Relaxed structures: SnSe2 on HfNI

In the stack, the two sheets are strained by up to about 3% to share a cell.

The stack (Hf14I14N14Se14Sn7), relaxed in r2SCAN+rVV10:
63
Lattice="9.9315 0 0 4.9658 8.601 0 0 0 27.7737" pbc="T T F"
I 2.128 0.409 7.039
I 8.513 1.638 7.039
I 4.966 2.867 7.039
I 11.35 4.096 7.039
I 7.803 5.325 7.039
I 4.256 6.554 7.039
I 10.641 7.781 7.039
Hf 0 0 9.214
Hf 6.385 1.229 9.214
Hf 2.838 2.458 9.214
Hf 9.222 3.686 9.214
Hf 5.675 4.914 9.214
Hf 12.059 6.143 9.214
Hf 8.513 7.372 9.214
N 4.256 0.819 9.598
N 10.642 2.048 9.598
N 7.095 3.277 9.598
N 3.547 4.506 9.598
N 9.931 5.733 9.6
N 6.385 6.962 9.598
N 12.768 8.191 9.598
N 9.93 0 11.32
N 6.383 1.229 11.321
N 2.84 2.459 11.321
N 9.223 3.685 11.322
N 5.676 4.912 11.32
N 12.058 6.144 11.322
N 8.513 7.372 11.321
Hf 4.257 0.82 11.705
Hf 10.641 2.048 11.705
Hf 7.094 3.276 11.706
Hf 3.547 4.505 11.706
Hf 9.932 5.734 11.708
Hf 6.385 6.962 11.704
Hf 12.768 8.191 11.705
I 2.124 0.417 13.871
I 8.506 1.633 13.881
I 4.968 2.868 13.892
I 11.348 4.096 13.891
I 7.81 5.328 13.883
I 4.261 6.547 13.87
I 10.64 7.781 13.89
Se 5.987 0.991 17.585
Se 9.539 2.221 17.592
Se 3.147 3.445 17.586
Se 6.688 4.672 17.59
Se 10.24 5.903 17.585
Se 13.784 7.14 17.599
Se 7.408 8.353 17.599
Sn 0.309 0.172 19.2
Sn 3.859 1.399 19.195
Sn 7.403 2.626 19.193
Sn 10.952 3.859 19.191
Sn 4.567 5.083 19.195
Sn 8.113 6.312 19.195
Sn 11.658 7.543 19.193
Se 8.111 0.582 20.798
Se 1.732 1.81 20.797
Se 5.275 3.035 20.798
Se 8.821 4.266 20.794
Se 12.37 5.494 20.795
Se 5.984 6.722 20.798
Se 9.535 7.952 20.797
